Relaxed surfaces of Pd3Ta2S8 (Pbam)

Miller indices refer to the conventional cell with roughly a = 10.3 Å, b = 14.5 Å, c = 3.4 Å. A slab's termination, or an adsorbate's site, needn't be the most stable one. Unless it was free, the lattice is the bulk crystal's, which may come from another functional.

A (110) slab (12 Pd, 32 S and 8 Ta atoms), relaxed in r2SCAN+rVV10:
52
Lattice="3.4338 0 0 0 17.8769 0 0 0 33.415" pbc="T T F"
Pd 0 15.166 7.495
S 1.717 13.591 7.759
S 1.717 16.711 7.905
S 1.717 1.938 9.746
Ta 1.717 15.06 9.723
S 0 4.716 10.56
S 0 13.524 10.629
S 0 16.545 10.759
Pd 0 1.143 11.152
S 0 8.072 11.499
Ta 1.717 3.354 11.725
S 1.717 10.816 12.131
Pd 0 6 12.53
Pd 0 14.966 12.472
S 1.717 1.155 12.765
Ta 1.717 8.639 13.222
S 0 3.869 13.465
Pd 0 10.869 13.747
S 0 13.366 14.147
S 0 16.38 14.345
S 0 7.314 14.457
S 1.717 10.107 15.173
Ta 1.717 14.814 15.247
Pd 0 3.374 15.914
S 1.717 1.774 16.167
S 1.717 4.891 16.476
S 1.717 13.073 16.939
S 1.717 16.189 17.248
Pd 0 14.59 17.501
Ta 1.717 3.15 18.168
S 1.717 7.856 18.242
S 0 10.65 18.958
S 0 1.583 19.07
S 0 4.597 19.268
Pd 0 7.094 19.668
S 0 14.094 19.95
Ta 1.717 9.324 20.193
S 1.717 16.809 20.65
Pd 0 2.997 20.943
Pd 0 11.963 20.885
S 1.717 7.147 21.284
Ta 1.717 14.61 21.69
S 0 9.891 21.916
Pd 0 16.82 22.263
S 0 1.418 22.656
S 0 4.44 22.786
S 0 13.247 22.855
Ta 1.717 2.904 23.692
S 1.717 16.026 23.669
S 1.717 1.252 25.511
S 1.717 4.372 25.656
Pd 0 2.797 25.92

A (100) slab (6 Pd, 16 S and 4 Ta atoms), relaxed in r2SCAN+rVV10:
26
Lattice="3.4338 0 0 0 14.5788 0 0 0 29.3156" pbc="T T F"
S 1.717 12.744 7.461
Pd 0 11.344 8.223
S 1.717 10.384 9.499
S 0 14.577 9.665
Ta 1.717 12.805 9.913
S 0 12.272 11.645
Pd 0 14.572 12.009
S 0 2.295 12.329
S 1.717 9.108 12.805
Pd 0 10.562 13.505
Ta 1.717 1.786 14.073
S 0 14.575 14.329
S 1.717 4.185 14.472
S 1.717 11.474 14.843
S 0 7.286 14.986
Ta 1.717 9.075 15.242
Pd 0 3.273 15.81
S 1.717 1.819 16.511
S 0 9.584 16.986
Pd 0 7.282 17.306
S 0 4.982 17.67
Ta 1.717 5.516 19.403
S 0 7.288 19.651
S 1.717 3.095 19.817
Pd 0 4.054 21.092
S 1.717 5.455 21.855

A (120) slab (12 Pd, 32 S and 8 Ta atoms), relaxed in r2SCAN+rVV10 with the first 27 atoms held:
52
Lattice="3.4338 0 0 0 25.3123 0 0 0 30.5881" pbc="T T F"
Pd 0 8.488 12.315
S 1.717 4.535 13.421
Pd 0 15.589 13.409
S 1.717 17.204 13.431
S 0 10.458 13.599
S 0 1.749 13.704
S 0 23.501 13.871
S 1.717 20.594 14.054
S 1.717 14.17 14.19
S 0 7.559 14.439
Pd 0 5.099 14.935
Ta 1.717 9.295 14.974
Ta 1.717 2.837 15.159
Pd 0 0.061 15.294
Ta 1.717 22.598 15.429
Ta 1.717 16.139 15.614
Pd 0 20.336 15.653
S 0 17.875 16.149
S 1.717 11.264 16.398
S 1.717 4.84 16.534
S 0 1.933 16.717
S 0 23.686 16.884
S 0 14.976 16.989
S 1.717 8.23 17.158
Pd 0 9.846 17.179
S 1.717 20.9 17.167
Pd 0 16.946 18.274
S 1.717 8.627 7.422
Pd 0 7.033 7.549
S 1.717 21.501 7.577
S 0 18.638 7.763
S 0 15.098 7.92
S 1.717 12.18 8.086
S 1.717 5.633 8.32
Pd 0 21.923 9.12
Ta 1.717 19.692 9.237
Pd 0 16.96 9.369
Ta 1.717 14.182 9.471
Ta 1.717 7.67 9.682
Pd 0 11.901 9.678
S 0 9.418 10.172
S 1.717 21.667 10.695
S 0 18.799 10.8
S 0 15.241 10.936
S 0 6.521 11.051
S 1.717 12.456 11.194
S 0 18.878 19.566
S 0 15.932 20.366
Ta 1.717 17.662 20.89
S 1.717 19.666 22.313
Pd 0 18.252 23.05
S 1.717 16.659 23.134

A (010) slab (6 Pd, 16 S and 4 Ta atoms), relaxed in r2SCAN+rVV10:
26
Lattice="3.4338 0 0 0 10.3461 0 0 0 30.4049" pbc="T T F"
S 1.717 2.668 7.473
Pd 0 3.905 8.482
S 0 0.441 9.278
Ta 1.717 2.15 9.873
S 1.717 4.612 9.911
S 0 8.002 11.461
Pd 0 0.014 11.563
S 0 2.342 11.662
S 1.717 5.724 13.295
Ta 1.717 8.152 13.259
S 0 9.876 13.835
S 1.717 2.59 14.746
Pd 0 6.43 14.75
Pd 0 1.257 15.655
S 1.717 7.763 15.659
S 0 4.703 16.57
S 1.717 0.551 17.11
Ta 1.717 2.979 17.145
S 0 7.515 18.742
Pd 0 5.187 18.842
S 0 2.829 18.944
Ta 1.717 7.323 20.531
S 1.717 9.785 20.494
S 0 5.614 21.127
Pd 0 9.078 21.923
S 1.717 7.841 22.932

A (110) slab (18 Pd, 48 S and 12 Ta atoms), relaxed in r2SCAN+rVV10 with the first 32 atoms held:
78
Lattice="3.4338 0 0 0 17.8769 0 0 0 41.8524" pbc="T T F"
Pd 0 3.379 15.887
S 1.717 1.781 16.151
S 1.717 4.895 16.446
S 1.717 13.068 16.969
S 1.717 16.183 17.264
Pd 0 14.584 17.528
Ta 1.717 3.163 18.15
S 1.717 7.883 18.164
S 0 10.685 18.961
S 0 1.608 19.059
S 0 4.621 19.233
Pd 0 7.106 19.585
S 0 14.097 19.99
Ta 1.717 9.313 20.128
S 1.717 16.818 20.652
Pd 0 3.037 20.926
Pd 0 11.976 20.926
S 1.717 7.133 21.201
Ta 1.717 14.638 21.724
S 0 9.855 21.863
Pd 0 16.845 22.267
S 0 1.453 22.619
S 0 4.466 22.794
S 0 13.266 22.892
Ta 1.717 2.911 23.702
S 1.717 16.068 23.688
Pd 0 9.367 24.325
S 1.717 7.769 24.588
S 1.717 10.883 24.884
S 1.717 1.179 25.406
S 1.717 4.293 25.701
Pd 0 2.695 25.965
Pd 0 15.131 7.514
S 1.717 13.557 7.786
S 1.717 16.679 7.916
S 1.717 1.917 9.731
Ta 1.717 15.037 9.741
S 0 4.707 10.535
S 0 13.505 10.654
S 0 16.525 10.773
Pd 0 1.129 11.141
S 0 8.071 11.481
Ta 1.717 3.343 11.703
S 1.717 10.813 12.129
Pd 0 5.993 12.504
Pd 0 14.952 12.494
S 1.717 1.148 12.755
Ta 1.717 8.631 13.207
S 0 3.862 13.438
Pd 0 10.86 13.744
S 0 13.354 14.172
S 0 7.302 14.436
S 0 16.369 14.364
S 1.717 10.092 15.165
Ta 1.717 14.803 15.269
Ta 1.717 9.148 26.583
S 1.717 13.859 26.687
S 0 16.649 27.416
S 0 7.582 27.488
S 0 10.597 27.681
Pd 0 13.091 28.108
S 0 2.212 28.414
Ta 1.717 15.32 28.645
S 1.717 4.927 29.097
Pd 0 0.081 29.349
Pd 0 8.999 29.359
S 1.717 13.138 29.724
Ta 1.717 2.731 30.15
S 0 15.88 30.371
Pd 0 4.945 30.711
S 0 7.426 31.079
S 0 10.446 31.199
S 0 1.368 31.318
S 1.717 4.158 32.121
Ta 1.717 8.914 32.111
S 1.717 7.272 33.937
S 1.717 10.394 34.067
Pd 0 8.82 34.338
